Relaxed structures from a DFT study of the reaction O-HfCl3* + OH → O-HfCl2(OH)* + Cl (ligand's substitution by a radical; following O-H* + HfCl4 → O-HfCl3* + HCl; the grafted Hf is bonded to two O and one OH of the surface) on hydroxylated monoclinic HfO2(-111), with 2.3 terminal OH and 2.3 bridging OH per nm²

They can include metastable forms and reference structures, such as a clean host or a free molecule. Learned potentials proposed many of the starting structures, and made any amorphous part.

A slab (Cl2H12Hf37O79), relaxed in r2SCAN+rVV10 with the first 45 atoms held:
130
Lattice="11.8704 0 0 -4.9449 11.0328 0 0 0 25" pbc="T T F"
H 5.751 0.775 6.004
H 0.148 4.439 6
H 6.411 8.122 6.001
O 6.536 0.742 6.556
O 0.933 4.409 6.553
O 7.196 8.091 6.554
H 7.313 2.317 6.789
H 1.708 5.995 6.787
H -3.897 9.674 6.787
O 7.827 3.063 7.194
O 2.221 6.74 7.193
O -3.384 10.418 7.194
O 10.59 0.437 7.717
O 4.985 4.115 7.717
O -0.62 7.793 7.717
O 4.18 0.523 7.891
O -1.425 4.201 7.891
O 4.84 7.878 7.891
O 1.743 1.992 8.309
Hf 9.5 2.307 8.263
O 8.008 5.67 8.308
Hf 3.895 5.984 8.263
O 2.403 9.348 8.307
Hf -1.71 9.662 8.263
Hf 6.26 0.164 8.485
O 8.253 0.694 8.528
Hf 3.756 2.563 8.468
Hf 0.655 3.841 8.484
O 2.648 4.372 8.528
Hf -1.849 6.241 8.467
Hf 6.92 7.519 8.484
O -2.957 8.05 8.527
Hf 4.416 9.918 8.467
Hf 0.508 0.409 8.787
Hf 6.774 4.087 8.787
Hf 1.168 7.764 8.787
O 5.817 2.116 9.188
O 0.213 5.793 9.187
O 6.478 9.47 9.187
O -0.556 2.245 9.378
O 5.71 5.923 9.378
O 0.104 9.6 9.378
O 8.502 3.201 9.728
O 2.897 6.879 9.728
O -2.708 10.556 9.728
O 3.707 2.776 10.45
O -1.899 6.454 10.428
O 4.354 10.121 10.43
O 6.608 0.166 10.799
O 1.023 3.825 10.803
O 7.271 7.497 10.771
O 0.201 0.302 10.934
O 6.47 3.968 10.947
O 0.867 7.662 10.943
Hf 5.471 1.99 11.323
Hf -0.1 5.656 11.293
Hf 6.15 9.323 11.285
Hf -0.268 2.283 11.532
Hf 5.995 5.953 11.546
O 4.216 0.409 11.619
O -1.386 4.097 11.574
O 4.882 7.766 11.606
Hf 0.399 9.641 11.571
O 9.612 1.686 11.682
Hf 8.517 3.506 11.737
O 4.028 5.352 11.705
O -1.575 9.036 11.696
Hf -2.704 10.842 11.745
Hf 2.902 7.185 11.764
Hf 8.359 0.104 11.978
Hf 2.777 3.789 12.029
Hf -2.85 7.473 11.969
O 8.036 5.477 12.337
O 1.767 1.785 12.357
O 2.431 9.163 12.361
O 1.636 5.641 12.505
O -3.983 9.291 12.475
O 7.227 1.95 12.557
O -1.06 6.673 12.836
O 5.207 10.358 12.83
O 4.563 2.93 12.938
O -0.283 2.583 13.55
O 5.992 6.234 13.568
O 0.416 9.964 13.61
O 8.845 3.553 13.891
O 3.194 7.223 13.931
O -2.46 10.817 13.905
O 8.045 0.005 14.092
O 2.416 3.699 14.099
O -3.184 7.332 14.066
Hf 1.436 1.685 14.478
Hf 7.734 5.38 14.492
Hf 2.112 9.08 14.577
Hf 7.673 1.972 14.711
O 0 5.087 14.731
O 6.253 8.741 14.686
Hf 1.992 5.628 14.809
Hf -1.112 6.883 14.795
Hf -3.654 9.259 14.794
Hf 5.162 10.557 14.788
O 6.533 3.767 14.883
O 0.226 0.091 14.998
Hf 4.489 3.267 14.962
Hf -1.233 3.508 15.032
Hf 4.998 7.158 15.031
O 0.891 7.466 15.011
Hf -0.733 10.775 15.061
O 5.689 1.38 15.24
O 9.687 1.584 15.342
O 3.243 1.652 15.355
O 4.063 5.281 15.403
O -1.558 8.884 15.382
O -2.339 5.345 15.568
O 3.958 9.027 15.577
O 0.418 2.723 16.083
O 6.684 6.384 16.079
O 1.25 10.097 16.151
H 0.946 3.467 16.487
H 7.193 7.119 16.511
O 1.71 4.994 16.72
O 7.924 8.694 16.72
O 7.676 1.734 16.856
H 8.56 1.613 17.216
O -0.949 10.962 17.218
Hf 5.98 0.666 17.322
H 2.476 4.917 17.296
H -3.218 8.709 17.344
H -0.953 10.061 17.567
Cl 4.86 2.951 17.652
Cl 1.76 10.972 19.441

A slab (Cl2H12Hf37O79), relaxed in r2SCAN+rVV10 with the first 45 atoms held:
130
Lattice="11.8704 0 0 -4.9449 11.0328 0 0 0 27.5" pbc="T T F"
H 5.751 0.775 6.004
H 0.148 4.439 6
H 6.411 8.122 6.001
O 6.536 0.742 6.556
O 0.933 4.409 6.553
O 7.196 8.091 6.554
H 7.313 2.317 6.789
H 1.708 5.995 6.787
H -3.897 9.674 6.787
O 7.827 3.063 7.194
O 2.221 6.74 7.193
O -3.384 10.418 7.194
O 10.59 0.437 7.717
O 4.985 4.115 7.717
O -0.62 7.793 7.717
O 4.18 0.523 7.891
O -1.425 4.201 7.891
O 4.84 7.878 7.891
O 1.743 1.992 8.309
Hf 9.5 2.307 8.263
O 8.008 5.67 8.308
Hf 3.895 5.984 8.263
O 2.403 9.348 8.307
Hf -1.71 9.662 8.263
Hf 6.26 0.164 8.485
O 8.253 0.694 8.528
Hf 3.756 2.563 8.468
Hf 0.655 3.841 8.484
O 2.648 4.372 8.528
Hf -1.849 6.241 8.467
Hf 6.92 7.519 8.484
O -2.957 8.05 8.527
Hf 4.416 9.918 8.467
Hf 0.508 0.409 8.787
Hf 6.774 4.087 8.787
Hf 1.168 7.764 8.787
O 5.817 2.116 9.188
O 0.213 5.793 9.187
O 6.478 9.47 9.187
O -0.556 2.245 9.378
O 5.71 5.923 9.378
O 0.104 9.6 9.378
O 8.502 3.201 9.728
O 2.897 6.879 9.728
O -2.708 10.556 9.728
O 3.707 2.776 10.45
O -1.899 6.454 10.428
O 4.354 10.121 10.43
O 6.608 0.166 10.799
O 1.023 3.825 10.803
O 7.271 7.497 10.771
O 0.201 0.302 10.934
O 6.47 3.968 10.947
O 0.867 7.662 10.943
Hf 5.471 1.99 11.323
Hf -0.1 5.656 11.293
Hf 6.15 9.323 11.285
Hf -0.268 2.283 11.532
Hf 5.995 5.953 11.546
O 4.216 0.409 11.619
O -1.386 4.097 11.574
O 4.882 7.766 11.606
Hf 0.399 9.641 11.571
O 9.612 1.686 11.681
Hf 8.517 3.506 11.737
O 4.028 5.352 11.705
O -1.575 9.036 11.696
Hf -2.704 10.842 11.745
Hf 2.902 7.185 11.764
Hf 8.359 0.104 11.978
Hf 2.777 3.789 12.029
Hf -2.85 7.473 11.969
O 8.036 5.477 12.337
O 1.767 1.785 12.357
O 2.431 9.163 12.361
O 1.636 5.641 12.506
O -3.983 9.291 12.475
O 7.227 1.95 12.557
O -1.06 6.673 12.836
O 5.207 10.358 12.83
O 4.563 2.93 12.938
O -0.283 2.583 13.55
O 5.992 6.234 13.568
O 0.416 9.964 13.61
O 8.845 3.553 13.891
O 3.194 7.223 13.931
O -2.46 10.817 13.905
O 8.045 0.005 14.092
O 2.416 3.698 14.099
O -3.184 7.332 14.066
Hf 1.436 1.685 14.478
Hf 7.734 5.379 14.492
Hf 2.112 9.08 14.577
Hf 7.673 1.972 14.711
O 0 5.087 14.731
O 6.253 8.741 14.686
Hf 1.992 5.628 14.809
Hf -1.112 6.883 14.795
Hf -3.654 9.259 14.794
Hf 5.162 10.557 14.788
O 6.533 3.767 14.883
O 0.226 0.091 14.998
Hf 4.489 3.267 14.962
Hf -1.233 3.508 15.032
Hf 4.998 7.158 15.031
O 0.891 7.466 15.011
Hf -0.733 10.775 15.061
O 5.689 1.38 15.24
O 9.687 1.584 15.342
O 3.243 1.652 15.355
O 4.063 5.281 15.403
O -1.558 8.884 15.382
O -2.339 5.345 15.568
O 3.958 9.027 15.577
O 0.418 2.723 16.083
O 6.684 6.384 16.079
O 1.25 10.097 16.151
H 0.946 3.467 16.487
H 7.193 7.119 16.511
O 1.71 4.994 16.72
O 7.924 8.694 16.72
O 7.676 1.734 16.856
H 8.56 1.613 17.216
O -0.949 10.962 17.218
Hf 5.98 0.666 17.322
H 2.476 4.917 17.297
H -3.218 8.709 17.344
H -0.953 10.061 17.567
Cl 4.86 2.951 17.652
Cl 1.76 10.972 19.441
